Relaxed structures from a DFT study of these cases:
- a 2-atom Co cluster on bare MgO(100)
- a single Co adatom on bare MgO(100)
- a 3-atom Co cluster on bare MgO(100)
- a 4-atom Co cluster on bare MgO(100)
- a 5-atom Co cluster on bare MgO(100)
- a 6-atom Co cluster on bare MgO(100)

They can include metastable forms and reference structures, such as a clean host or a free molecule. Learned potentials proposed many of the starting structures, and made any amorphous part.

A slab (Co3Mg48O48, net moment 5 μB), relaxed in rev-vdW-DF2 with the first 32 atoms held:
99
Lattice="11.8655 0 0 0 11.8655 0 0 0 22.7" pbc="T T F"
O 1.465 1.476 2
O 4.431 1.476 2
O 7.398 1.476 2
O 10.364 1.476 2
Mg 2.948 2.96 2.04
Mg 5.915 2.96 2.04
Mg 8.881 2.96 2.04
Mg 11.847 2.96 2.04
O 1.465 4.443 2
O 4.431 4.443 2
O 7.398 4.443 2
O 10.364 4.443 2
Mg 2.948 5.926 2.04
Mg 5.915 5.926 2.04
Mg 8.881 5.926 2.04
Mg 11.847 5.926 2.04
O 1.465 7.409 2
O 4.431 7.409 2
O 7.398 7.409 2
O 10.364 7.409 2
Mg 2.948 8.892 2.04
Mg 5.915 8.892 2.04
Mg 8.881 8.892 2.04
Mg 11.847 8.892 2.04
O 1.465 10.376 2
O 4.431 10.376 2
O 7.398 10.376 2
O 10.364 10.376 2
Mg 2.948 11.859 2.04
Mg 5.915 11.859 2.04
Mg 8.881 11.859 2.04
Mg 11.847 11.859 2.04
Mg 4.435 1.482 4.144
Mg 7.394 1.482 4.145
O 2.952 2.962 4.143
O 5.915 2.962 4.145
O 8.877 2.962 4.143
O 11.847 2.96 4.142
Mg 1.467 4.443 4.143
Mg 4.433 4.443 4.145
Mg 7.396 4.443 4.146
Mg 10.362 4.443 4.144
O 2.952 5.924 4.143
O 5.915 5.924 4.145
O 8.877 5.924 4.143
O 11.847 5.926 4.142
Mg 4.435 7.404 4.145
Mg 7.394 7.404 4.145
O 5.915 8.889 4.144
O 5.915 11.862 4.144
Mg 1.468 1.481 4.154
Mg 10.361 1.481 4.154
Mg 1.468 7.405 4.154
Mg 10.361 7.405 4.155
O 2.944 8.896 4.158
O 8.885 8.896 4.158
O 11.847 8.908 4.198
Mg 1.467 10.376 4.156
Mg 4.434 10.376 4.152
Mg 7.396 10.376 4.152
Mg 10.362 10.376 4.156
O 11.847 11.843 4.198
O 2.944 11.855 4.158
O 8.885 11.855 4.158
Mg 3.003 0.038 6.276
Mg 8.826 0.037 6.276
Mg 11.847 0.119 6.341
O 1.482 1.505 6.271
O 4.443 1.488 6.289
O 7.386 1.488 6.29
O 10.347 1.505 6.271
Mg 2.951 2.972 6.261
Mg 5.915 2.965 6.263
Mg 8.878 2.971 6.262
Mg 11.847 2.983 6.26
O 1.466 4.443 6.287
O 4.432 4.443 6.292
O 7.397 4.443 6.292
O 10.364 4.443 6.287
Mg 2.951 5.914 6.262
Mg 5.915 5.921 6.263
Mg 8.878 5.914 6.262
Mg 11.847 5.902 6.26
O 1.482 7.38 6.271
O 4.443 7.398 6.29
O 7.386 7.398 6.29
O 10.347 7.38 6.271
Mg 3.003 8.848 6.276
Mg 8.826 8.848 6.277
Mg 11.847 8.766 6.341
Mg 5.915 8.894 6.263
O 4.445 10.376 6.284
O 7.384 10.376 6.284
Mg 5.915 11.857 6.263
O 1.564 10.376 6.362
O 10.265 10.376 6.361
Co 1.096 10.371 8.201
Co 10.731 10.371 8.199
Co 11.845 10.333 10.037

A slab (Co4Mg48O48, net moment 10 μB), relaxed in r2SCAN+rVV10 with the first 32 atoms held:
100
Lattice="11.8655 0 0 0 11.8655 0 0 0 22.7" pbc="T T F"
O 1.465 1.476 2
O 4.431 1.476 2
O 7.398 1.476 2
O 10.364 1.476 2
Mg 2.948 2.96 2.04
Mg 5.915 2.96 2.04
Mg 8.881 2.96 2.04
Mg 11.847 2.96 2.04
O 1.465 4.443 2
O 4.431 4.443 2
O 7.398 4.443 2
O 10.364 4.443 2
Mg 2.948 5.926 2.04
Mg 5.915 5.926 2.04
Mg 8.881 5.926 2.04
Mg 11.847 5.926 2.04
O 1.465 7.409 2
O 4.431 7.409 2
O 7.398 7.409 2
O 10.364 7.409 2
Mg 2.948 8.892 2.04
Mg 5.915 8.892 2.04
Mg 8.881 8.892 2.04
Mg 11.847 8.892 2.04
O 1.465 10.376 2
O 4.431 10.376 2
O 7.398 10.376 2
O 10.364 10.376 2
Mg 2.948 11.859 2.04
Mg 5.915 11.859 2.04
Mg 8.881 11.859 2.04
Mg 11.847 11.859 2.04
Mg 1.465 1.483 4.122
Mg 4.433 1.479 4.123
Mg 7.398 1.477 4.12
Mg 10.357 1.483 4.114
O 2.948 2.958 4.12
O 5.917 2.957 4.116
O 8.881 2.959 4.115
O 11.846 2.961 4.118
Mg 1.467 4.444 4.126
Mg 4.432 4.44 4.124
Mg 7.402 4.438 4.115
Mg 10.364 4.443 4.12
O 2.949 5.933 4.133
O 5.921 5.92 4.115
O 8.883 5.924 4.116
O 11.85 5.93 4.124
Mg 1.46 7.4 4.12
Mg 4.447 7.394 4.112
Mg 7.401 7.409 4.124
Mg 10.361 7.407 4.124
O 2.943 8.897 4.135
O 5.908 8.892 4.133
O 8.882 8.892 4.12
O 11.856 8.897 4.139
Mg 1.453 10.387 4.115
Mg 4.441 10.381 4.12
Mg 7.396 10.373 4.126
Mg 10.357 10.376 4.122
O 2.943 11.85 4.139
O 5.911 11.856 4.124
O 8.879 11.86 4.118
O 11.845 11.861 4.12
Mg 5.935 0.01 6.217
Mg 11.799 0.042 6.191
Mg 2.965 0.055 6.245
O 1.457 1.488 6.234
O 4.44 1.484 6.232
O 7.4 1.478 6.236
O 10.353 1.487 6.232
Mg 2.95 2.964 6.214
Mg 5.918 2.957 6.208
Mg 8.879 2.961 6.206
Mg 11.846 2.968 6.208
O 1.46 4.439 6.233
O 4.442 4.429 6.23
O 7.406 4.434 6.231
O 10.362 4.441 6.237
Mg 5.948 5.893 6.196
Mg 8.883 5.923 6.208
Mg 11.83 5.905 6.218
O 4.471 7.37 6.216
O 7.412 7.399 6.23
O 10.357 7.4 6.232
Mg 2.982 8.861 6.158
Mg 8.876 8.891 6.214
Mg 11.785 8.877 6.245
O 7.401 10.38 6.233
O 10.352 10.383 6.234
Mg 8.872 11.86 6.209
Mg 2.956 5.878 6.265
O 1.453 7.403 6.258
Mg 5.962 8.886 6.265
O 1.405 10.435 6.271
O 4.438 10.387 6.255
Co 1.755 10.084 8.191
Co 4.26 7.574 8.394
Co 1.98 7.901 8.393
Co 3.941 9.861 8.405

A slab (Co4Mg48O48, net moment 10 μB), relaxed in r2SCAN+rVV10 with the first 32 atoms held:
100
Lattice="11.8655 0 0 0 11.8655 0 0 0 22.7" pbc="T T F"
O 1.465 1.476 2
O 4.431 1.476 2
O 7.398 1.476 2
O 10.364 1.476 2
Mg 2.948 2.96 2.04
Mg 5.915 2.96 2.04
Mg 8.881 2.96 2.04
Mg 11.847 2.96 2.04
O 1.465 4.443 2
O 4.431 4.443 2
O 7.398 4.443 2
O 10.364 4.443 2
Mg 2.948 5.926 2.04
Mg 5.915 5.926 2.04
Mg 8.881 5.926 2.04
Mg 11.847 5.926 2.04
O 1.465 7.409 2
O 4.431 7.409 2
O 7.398 7.409 2
O 10.364 7.409 2
Mg 2.948 8.892 2.04
Mg 5.915 8.892 2.04
Mg 8.881 8.892 2.04
Mg 11.847 8.892 2.04
O 1.465 10.376 2
O 4.431 10.376 2
O 7.398 10.376 2
O 10.364 10.376 2
Mg 2.948 11.859 2.04
Mg 5.915 11.859 2.04
Mg 8.881 11.859 2.04
Mg 11.847 11.859 2.04
Mg 1.46 1.471 4.112
Mg 4.433 1.475 4.124
Mg 7.401 1.474 4.117
Mg 10.366 1.475 4.117
O 2.951 2.962 4.123
O 5.904 2.964 4.128
O 8.887 2.954 4.11
O 11.851 2.958 4.117
Mg 1.465 4.445 4.127
Mg 4.425 4.438 4.106
Mg 7.403 4.438 4.122
Mg 10.368 4.44 4.118
O 2.954 5.917 4.134
O 5.915 5.927 4.15
O 8.874 5.939 4.134
O 11.847 5.926 4.119
Mg 1.463 7.412 4.119
Mg 4.427 7.412 4.123
Mg 7.402 7.413 4.106
Mg 10.366 7.407 4.126
O 2.944 8.897 4.112
O 5.926 8.886 4.133
O 8.875 8.887 4.128
O 11.844 8.894 4.116
Mg 1.464 10.377 4.118
Mg 4.428 10.379 4.116
Mg 7.396 10.377 4.125
Mg 10.369 10.381 4.113
O 2.946 11.862 4.116
O 5.915 11.859 4.118
O 8.883 11.855 4.116
O 11.847 11.859 4.114
Mg 8.883 0 6.203
O 1.456 1.467 6.229
O 4.429 1.474 6.233
O 7.407 1.465 6.227
O 10.365 1.475 6.231
Mg 2.902 2.913 6.195
Mg 5.96 2.917 6.233
Mg 8.889 2.951 6.201
Mg 11.841 2.957 6.204
O 1.462 4.439 6.234
O 7.414 4.426 6.173
O 10.378 4.431 6.228
Mg 5.918 5.912 6.238
Mg 8.931 5.874 6.244
Mg 11.849 5.926 6.21
O 1.452 7.422 6.225
O 4.422 7.429 6.181
O 10.365 7.412 6.231
Mg 2.937 8.903 6.204
Mg 5.864 8.947 6.237
Mg 8.93 8.941 6.201
Mg 11.854 8.895 6.204
O 1.463 10.379 6.231
O 4.419 10.391 6.225
O 7.401 10.378 6.23
O 10.374 10.386 6.23
Mg 2.945 11.854 6.203
Mg 5.914 11.861 6.207
Mg 11.847 11.859 6.201
O 4.391 4.392 6.302
Mg 2.903 5.975 6.251
O 7.433 7.449 6.332
Co 4.522 4.664 8.237
Co 7.217 7.263 8.24
Co 4.961 6.789 8.893
Co 6.59 5.286 9.158

A slab (Co4Mg48O48, net moment 8 μB), relaxed in r2SCAN+rVV10 with the first 32 atoms held:
100
Lattice="11.8655 0 0 0 11.8655 0 0 0 22.7" pbc="T T F"
O 1.465 1.476 2
O 4.431 1.476 2
O 7.398 1.476 2
O 10.364 1.476 2
Mg 2.948 2.96 2.04
Mg 5.915 2.96 2.04
Mg 8.881 2.96 2.04
Mg 11.847 2.96 2.04
O 1.465 4.443 2
O 4.431 4.443 2
O 7.398 4.443 2
O 10.364 4.443 2
Mg 2.948 5.926 2.04
Mg 5.915 5.926 2.04
Mg 8.881 5.926 2.04
Mg 11.847 5.926 2.04
O 1.465 7.409 2
O 4.431 7.409 2
O 7.398 7.409 2
O 10.364 7.409 2
Mg 2.948 8.892 2.04
Mg 5.915 8.892 2.04
Mg 8.881 8.892 2.04
Mg 11.847 8.892 2.04
O 1.465 10.376 2
O 4.431 10.376 2
O 7.398 10.376 2
O 10.364 10.376 2
Mg 2.948 11.859 2.04
Mg 5.915 11.859 2.04
Mg 8.881 11.859 2.04
Mg 11.847 11.859 2.04
O 2.951 0 4.106
O 5.912 0 4.106
Mg 1.472 1.481 4.111
Mg 4.432 1.478 4.112
Mg 7.391 1.48 4.111
Mg 10.364 1.478 4.12
O 2.95 2.96 4.111
O 5.912 2.96 4.11
O 8.879 2.96 4.112
O 11.849 2.96 4.112
Mg 1.472 4.438 4.111
Mg 4.431 4.441 4.112
Mg 7.391 4.438 4.111
Mg 10.364 4.441 4.118
O 2.95 5.92 4.107
O 5.912 5.92 4.108
O 8.888 5.931 4.127
O 11.84 5.931 4.127
Mg 1.471 7.407 4.12
Mg 4.431 7.407 4.111
Mg 7.392 7.407 4.12
Mg 10.364 7.412 4.129
O 2.95 8.891 4.107
O 5.913 8.892 4.106
Mg 1.471 10.378 4.119
Mg 4.431 10.378 4.11
Mg 7.392 10.379 4.119
Mg 10.364 10.375 4.128
O 8.886 11.856 4.125
O 11.843 11.856 4.125
O 8.899 8.891 4.172
O 11.829 8.891 4.172
Mg 0.035 0.05 6.204
Mg 8.828 0.05 6.204
O 1.477 1.491 6.225
O 4.431 1.478 6.228
O 7.386 1.491 6.225
O 10.364 1.489 6.23
Mg 2.954 2.959 6.194
Mg 5.909 2.959 6.194
Mg 8.882 2.959 6.196
Mg 11.846 2.959 6.196
O 1.478 4.428 6.224
O 4.431 4.442 6.228
O 7.385 4.428 6.225
O 10.364 4.433 6.223
Mg 0.036 5.865 6.203
Mg 2.962 5.923 6.193
Mg 5.9 5.924 6.193
Mg 8.826 5.866 6.204
O 1.498 7.385 6.196
O 4.431 7.408 6.223
O 7.365 7.385 6.196
Mg 2.975 8.892 6.194
Mg 5.888 8.893 6.194
O 1.503 10.399 6.191
O 4.431 10.377 6.222
O 7.36 10.399 6.191
Mg 2.962 11.862 6.192
Mg 5.9 11.862 6.192
O 10.364 7.308 6.316
Mg 0.138 8.896 6.304
Mg 8.725 8.896 6.304
O 10.364 10.483 6.295
Co 10.364 7.719 8.125
Co 10.364 10.064 8.122
Co 9.015 8.893 9.418
Co 11.714 8.893 9.418

A slab (Co4Mg48O48, net moment 10 μB), relaxed in r2SCAN+rVV10 with the first 32 atoms held:
100
Lattice="11.8655 0 0 0 11.8655 0 0 0 22.7" pbc="T T F"
O 1.465 1.476 2
O 4.431 1.476 2
O 7.398 1.476 2
O 10.364 1.476 2
Mg 2.948 2.96 2.04
Mg 5.915 2.96 2.04
Mg 8.881 2.96 2.04
Mg 11.847 2.96 2.04
O 1.465 4.443 2
O 4.431 4.443 2
O 7.398 4.443 2
O 10.364 4.443 2
Mg 2.948 5.926 2.04
Mg 5.915 5.926 2.04
Mg 8.881 5.926 2.04
Mg 11.847 5.926 2.04
O 1.465 7.409 2
O 4.431 7.409 2
O 7.398 7.409 2
O 10.364 7.409 2
Mg 2.948 8.892 2.04
Mg 5.915 8.892 2.04
Mg 8.881 8.892 2.04
Mg 11.847 8.892 2.04
O 1.465 10.376 2
O 4.431 10.376 2
O 7.398 10.376 2
O 10.364 10.376 2
Mg 2.948 11.859 2.04
Mg 5.915 11.859 2.04
Mg 8.881 11.859 2.04
Mg 11.847 11.859 2.04
O 2.945 0.001 4.125
Mg 1.473 1.482 4.118
Mg 4.431 1.474 4.123
Mg 7.392 1.479 4.121
Mg 10.361 1.48 4.126
O 11.848 2.949 4.145
O 2.945 2.958 4.124
O 5.912 2.963 4.114
O 8.882 2.959 4.123
Mg 1.466 4.447 4.123
Mg 4.434 4.448 4.114
Mg 7.392 4.449 4.115
Mg 10.361 4.449 4.121
O 2.95 5.924 4.115
O 5.914 5.927 4.114
O 8.877 5.929 4.115
O 11.847 5.925 4.117
Mg 1.468 7.407 4.119
Mg 4.432 7.409 4.116
Mg 7.393 7.407 4.114
Mg 10.367 7.41 4.123
O 2.957 8.884 4.106
O 5.917 8.89 4.115
O 8.882 8.896 4.124
O 11.839 8.895 4.125
Mg 1.479 10.361 4.11
Mg 4.433 10.373 4.118
Mg 7.393 10.374 4.123
Mg 10.359 10.368 4.118
O 5.915 11.859 4.117
O 8.892 11.858 4.145
O 11.842 11.864 4.154
O 4.433 1.478 6.232
O 7.378 1.492 6.221
Mg 2.99 2.996 6.201
Mg 5.909 2.962 6.204
Mg 8.835 3.006 6.205
O 1.474 4.455 6.226
O 4.438 4.45 6.23
O 7.387 4.454 6.23
O 10.349 4.463 6.221
Mg 2.951 5.933 6.205
Mg 5.911 5.929 6.202
Mg 8.878 5.931 6.204
Mg 11.846 5.936 6.209
O 1.473 7.398 6.229
O 4.433 7.408 6.231
O 7.39 7.403 6.23
O 10.362 7.407 6.232
Mg 0.022 8.85 6.243
Mg 2.958 8.883 6.203
Mg 5.907 8.89 6.205
Mg 8.845 8.851 6.201
O 1.497 10.344 6.158
O 4.443 10.367 6.228
O 7.386 10.366 6.226
Mg 0.062 11.779 6.213
Mg 2.99 11.819 6.243
Mg 5.904 11.86 6.209
Mg 8.794 0.004 6.254
O 1.513 1.498 6.285
O 10.326 1.515 6.271
Mg 11.837 3.047 6.254
O 10.342 10.328 6.285
Co 10.673 1.168 8.222
Co 1.063 1.358 8.248
Co 10.482 10.778 8.248
Co 0.512 11.328 9.296

A slab (Co4Mg48O48, net moment 8 μB), relaxed in r2SCAN+rVV10 with the first 32 atoms held:
100
Lattice="11.8655 0 0 0 11.8655 0 0 0 22.7" pbc="T T F"
O 1.465 1.476 2
O 4.431 1.476 2
O 7.398 1.476 2
O 10.364 1.476 2
Mg 2.948 2.96 2.04
Mg 5.915 2.96 2.04
Mg 8.881 2.96 2.04
Mg 11.847 2.96 2.04
O 1.465 4.443 2
O 4.431 4.443 2
O 7.398 4.443 2
O 10.364 4.443 2
Mg 2.948 5.926 2.04
Mg 5.915 5.926 2.04
Mg 8.881 5.926 2.04
Mg 11.847 5.926 2.04
O 1.465 7.409 2
O 4.431 7.409 2
O 7.398 7.409 2
O 10.364 7.409 2
Mg 2.948 8.892 2.04
Mg 5.915 8.892 2.04
Mg 8.881 8.892 2.04
Mg 11.847 8.892 2.04
O 1.465 10.376 2
O 4.431 10.376 2
O 7.398 10.376 2
O 10.364 10.376 2
Mg 2.948 11.859 2.04
Mg 5.915 11.859 2.04
Mg 8.881 11.859 2.04
Mg 11.847 11.859 2.04
O 2.951 0 4.11
O 5.911 0 4.11
Mg 1.472 1.481 4.113
Mg 4.431 1.478 4.114
Mg 7.391 1.481 4.113
Mg 10.364 1.478 4.121
O 2.951 2.96 4.114
O 5.912 2.96 4.114
O 8.878 2.96 4.115
O 11.85 2.96 4.115
Mg 1.472 4.438 4.113
Mg 4.431 4.441 4.114
Mg 7.39 4.438 4.113
Mg 10.364 4.441 4.121
O 2.951 5.92 4.111
O 5.912 5.92 4.111
O 8.886 5.93 4.129
O 11.842 5.93 4.129
Mg 1.47 7.407 4.123
Mg 4.431 7.406 4.112
Mg 7.393 7.407 4.124
Mg 10.364 7.412 4.132
O 2.95 8.892 4.11
O 5.913 8.892 4.11
Mg 1.47 10.378 4.122
Mg 4.431 10.378 4.112
Mg 7.393 10.378 4.122
Mg 10.364 10.374 4.135
O 8.885 11.856 4.127
O 11.843 11.856 4.127
O 8.898 8.891 4.176
O 11.83 8.891 4.176
Mg 0.035 0.052 6.209
Mg 8.827 0.052 6.209
O 1.477 1.49 6.229
O 4.431 1.478 6.232
O 7.386 1.49 6.229
O 10.364 1.491 6.233
Mg 2.954 2.959 6.2
Mg 5.909 2.959 6.2
Mg 8.882 2.959 6.202
Mg 11.846 2.959 6.202
O 1.478 4.428 6.23
O 4.431 4.442 6.233
O 7.385 4.428 6.23
O 10.364 4.43 6.229
Mg 0.037 5.864 6.21
Mg 2.963 5.923 6.198
Mg 5.9 5.923 6.198
Mg 8.825 5.864 6.209
O 1.5 7.385 6.202
O 4.431 7.408 6.226
O 7.363 7.385 6.202
Mg 2.977 8.893 6.198
Mg 5.886 8.893 6.198
O 1.504 10.399 6.197
O 4.431 10.376 6.226
O 7.359 10.399 6.198
Mg 2.962 11.861 6.197
Mg 5.9 11.861 6.198
O 10.364 7.299 6.321
Mg 0.145 8.895 6.32
Mg 8.718 8.896 6.319
O 10.364 10.492 6.302
Co 10.364 7.717 8.132
Co 10.366 10.062 8.124
Co 9.022 8.897 9.428
Co 11.709 8.895 9.426

A slab (Co4Mg48O48, net moment 8 μB), relaxed in PBEsol with the first 32 atoms held:
100
Lattice="11.8655 0 0 0 11.8655 0 0 0 22.7" pbc="T T F"
O 1.465 1.476 2
O 4.431 1.476 2
O 7.398 1.476 2
O 10.364 1.476 2
Mg 2.948 2.96 2.04
Mg 5.915 2.96 2.04
Mg 8.881 2.96 2.04
Mg 11.847 2.96 2.04
O 1.465 4.443 2
O 4.431 4.443 2
O 7.398 4.443 2
O 10.364 4.443 2
Mg 2.948 5.926 2.04
Mg 5.915 5.926 2.04
Mg 8.881 5.926 2.04
Mg 11.847 5.926 2.04
O 1.465 7.409 2
O 4.431 7.409 2
O 7.398 7.409 2
O 10.364 7.409 2
Mg 2.948 8.892 2.04
Mg 5.915 8.892 2.04
Mg 8.881 8.892 2.04
Mg 11.847 8.892 2.04
O 1.465 10.376 2
O 4.431 10.376 2
O 7.398 10.376 2
O 10.364 10.376 2
Mg 2.948 11.859 2.04
Mg 5.915 11.859 2.04
Mg 8.881 11.859 2.04
Mg 11.847 11.859 2.04
Mg 1.47 1.48 4.135
Mg 4.431 1.476 4.135
Mg 7.391 1.482 4.135
Mg 10.359 1.482 4.144
O 2.943 2.957 4.137
O 5.91 2.966 4.125
O 8.879 2.962 4.136
Mg 1.466 4.444 4.138
Mg 4.432 4.447 4.127
Mg 10.358 4.449 4.136
Mg 7.39 4.451 4.127
O 2.951 5.924 4.126
O 5.913 5.928 4.126
O 8.875 5.931 4.125
O 11.847 5.925 4.127
Mg 1.469 7.404 4.129
Mg 4.434 7.407 4.127
Mg 7.393 7.409 4.127
Mg 10.364 7.41 4.135
O 2.958 8.883 4.119
O 5.917 8.89 4.126
O 8.884 8.897 4.137
O 11.844 8.895 4.138
Mg 1.481 10.36 4.129
Mg 4.437 10.371 4.128
Mg 7.396 10.375 4.138
Mg 10.36 10.371 4.136
O 2.945 11.862 4.138
O 5.915 11.859 4.127
O 11.845 2.947 4.165
O 8.894 11.861 4.165
O 11.843 11.863 4.188
O 7.363 1.499 6.247
Mg 2.99 2.996 6.236
Mg 5.903 2.965 6.225
Mg 8.817 3.023 6.241
O 1.474 4.46 6.247
O 10.341 4.477 6.247
Mg 2.95 5.93 6.226
Mg 5.909 5.931 6.225
Mg 8.876 5.937 6.226
Mg 11.844 5.935 6.228
Mg 2.966 8.875 6.22
Mg 5.911 8.89 6.226
Mg 8.844 8.851 6.236
O 1.514 10.326 6.211
O 7.381 10.366 6.247
Mg 5.905 11.862 6.228
Mg 8.775 0.016 6.294
O 1.54 1.48 6.31
O 4.437 1.477 6.257
O 10.281 1.56 6.294
Mg 11.824 3.065 6.294
O 4.436 4.452 6.259
O 7.379 4.462 6.26
O 1.475 7.393 6.257
O 4.434 7.407 6.26
O 7.389 7.404 6.259
O 10.363 7.403 6.257
Mg 0.019 8.834 6.258
O 10.36 10.301 6.31
O 4.447 10.365 6.258
Mg 0.095 11.746 6.28
Mg 3.007 11.821 6.257
Co 10.692 1.149 8.089
Co 1.046 1.5 8.21
Co 10.342 10.796 8.21
Co 0.101 11.741 9.356

A slab (Co4Mg48O48, net moment 8 μB), relaxed in rev-vdW-DF2 with the first 32 atoms held:
100
Lattice="11.8655 0 0 0 11.8655 0 0 0 22.7" pbc="T T F"
O 1.465 1.476 2
O 4.431 1.476 2
O 7.398 1.476 2
O 10.364 1.476 2
Mg 2.948 2.96 2.04
Mg 5.915 2.96 2.04
Mg 8.881 2.96 2.04
Mg 11.847 2.96 2.04
O 1.465 4.443 2
O 4.431 4.443 2
O 7.398 4.443 2
O 10.364 4.443 2
Mg 2.948 5.926 2.04
Mg 5.915 5.926 2.04
Mg 8.881 5.926 2.04
Mg 11.847 5.926 2.04
O 1.465 7.409 2
O 4.431 7.409 2
O 7.398 7.409 2
O 10.364 7.409 2
Mg 2.948 8.892 2.04
Mg 5.915 8.892 2.04
Mg 8.881 8.892 2.04
Mg 11.847 8.892 2.04
O 1.465 10.376 2
O 4.431 10.376 2
O 7.398 10.376 2
O 10.364 10.376 2
Mg 2.948 11.859 2.04
Mg 5.915 11.859 2.04
Mg 8.881 11.859 2.04
Mg 11.847 11.859 2.04
O 5.912 2.964 4.143
Mg 4.433 4.447 4.144
Mg 7.391 4.45 4.144
O 2.951 5.925 4.143
O 5.913 5.927 4.143
O 8.876 5.929 4.144
O 11.847 5.925 4.144
Mg 1.468 7.405 4.146
Mg 4.433 7.407 4.144
Mg 7.393 7.408 4.144
O 2.956 8.885 4.137
O 5.915 8.89 4.143
Mg 1.478 10.363 4.148
Mg 4.435 10.372 4.146
O 5.915 11.859 4.144
O 11.841 -0.001 4.201
Mg 1.47 1.48 4.151
Mg 4.432 1.476 4.151
Mg 7.392 1.48 4.152
Mg 10.361 1.48 4.156
O 11.845 2.947 4.18
O 2.944 2.958 4.153
O 8.882 2.959 4.155
Mg 1.466 4.446 4.153
Mg 10.36 4.449 4.152
Mg 10.364 7.409 4.152
O 8.883 8.896 4.153
O 11.843 8.896 4.154
Mg 7.395 10.374 4.153
Mg 10.36 10.371 4.151
O 2.945 11.863 4.154
O 8.894 11.861 4.18
O 1.503 10.337 6.242
Mg 8.786 0.007 6.323
O 1.527 1.484 6.338
O 4.436 1.478 6.286
O 7.371 1.495 6.278
O 10.298 1.543 6.34
Mg 2.989 2.995 6.269
Mg 5.906 2.963 6.264
Mg 8.825 3.015 6.273
Mg 11.834 3.054 6.323
O 1.475 4.458 6.276
O 4.438 4.452 6.288
O 7.383 4.458 6.291
O 10.346 4.47 6.279
Mg 2.951 5.931 6.264
Mg 5.91 5.93 6.263
Mg 8.877 5.934 6.264
Mg 11.845 5.935 6.266
O 1.474 7.397 6.288
O 4.433 7.408 6.29
O 7.389 7.403 6.288
O 10.363 7.405 6.286
Mg 0.015 8.842 6.29
Mg 2.962 8.879 6.258
Mg 5.91 8.89 6.264
Mg 8.845 8.852 6.269
O 10.357 10.314 6.338
O 4.443 10.367 6.288
O 7.382 10.365 6.276
Mg 0.074 11.766 6.311
Mg 2.998 11.825 6.29
Mg 5.906 11.861 6.266
Co 10.692 1.148 8.179
Co 1.063 1.508 8.295
Co 10.331 10.778 8.296
Co 0.115 11.725 9.456

A slab (Co4Mg48O48, net moment 8 μB), relaxed in PBEsol with the first 32 atoms held:
100
Lattice="11.8655 0 0 0 11.8655 0 0 0 22.7" pbc="T T F"
O 1.465 1.476 2
O 4.431 1.476 2
O 7.398 1.476 2
O 10.364 1.476 2
Mg 2.948 2.96 2.04
Mg 5.915 2.96 2.04
Mg 8.881 2.96 2.04
Mg 11.847 2.96 2.04
O 1.465 4.443 2
O 4.431 4.443 2
O 7.398 4.443 2
O 10.364 4.443 2
Mg 2.948 5.926 2.04
Mg 5.915 5.926 2.04
Mg 8.881 5.926 2.04
Mg 11.847 5.926 2.04
O 1.465 7.409 2
O 4.431 7.409 2
O 7.398 7.409 2
O 10.364 7.409 2
Mg 2.948 8.892 2.04
Mg 5.915 8.892 2.04
Mg 8.881 8.892 2.04
Mg 11.847 8.892 2.04
O 1.465 10.376 2
O 4.431 10.376 2
O 7.398 10.376 2
O 10.364 10.376 2
Mg 2.948 11.859 2.04
Mg 5.915 11.859 2.04
Mg 8.881 11.859 2.04
Mg 11.847 11.859 2.04
O 2.951 -0.001 4.123
O 5.912 -0.001 4.123
Mg 1.472 1.48 4.127
Mg 4.431 1.478 4.127
Mg 7.391 1.48 4.127
Mg 10.364 1.477 4.136
O 2.95 2.96 4.126
O 5.912 2.96 4.126
O 8.878 2.96 4.128
O 11.85 2.96 4.128
Mg 1.472 4.439 4.127
Mg 4.431 4.441 4.127
Mg 7.391 4.439 4.128
Mg 10.364 4.442 4.137
O 2.951 5.92 4.123
O 5.912 5.92 4.123
O 8.885 5.93 4.143
O 11.843 5.93 4.143
Mg 1.469 7.407 4.138
Mg 4.431 7.406 4.125
Mg 7.394 7.408 4.139
Mg 10.364 7.412 4.145
O 2.95 8.892 4.123
O 5.913 8.892 4.123
Mg 1.469 10.377 4.138
Mg 4.431 10.378 4.125
Mg 7.394 10.377 4.138
Mg 10.364 10.373 4.146
O 8.885 11.855 4.143
O 11.843 11.855 4.143
O 8.898 8.892 4.191
O 11.83 8.892 4.191
Mg 0.038 0.053 6.239
Mg 8.825 0.053 6.239
Mg 2.954 2.959 6.224
Mg 5.909 2.959 6.224
Mg 8.882 2.959 6.226
Mg 11.846 2.959 6.226
Mg 0.038 5.866 6.239
Mg 2.964 5.922 6.222
Mg 5.899 5.922 6.222
Mg 8.825 5.866 6.239
O 1.504 7.384 6.231
O 7.358 7.385 6.231
Mg 2.977 8.893 6.222
Mg 5.886 8.892 6.222
O 1.504 10.4 6.231
O 7.358 10.4 6.231
Mg 2.963 11.863 6.222
Mg 5.899 11.863 6.222
O 1.479 1.492 6.259
O 4.431 1.478 6.262
O 7.384 1.492 6.259
O 10.364 1.49 6.262
O 1.479 4.428 6.259
O 4.431 4.441 6.262
O 7.384 4.428 6.259
O 10.364 4.429 6.261
O 10.364 7.294 6.336
O 4.431 7.408 6.256
O 4.431 10.377 6.256
O 10.364 10.491 6.333
Mg 0.141 8.892 6.354
Mg 8.722 8.893 6.354
Co 10.364 7.708 8.149
Co 10.365 10.081 8.147
Co 9.084 8.896 9.384
Co 11.648 8.895 9.38
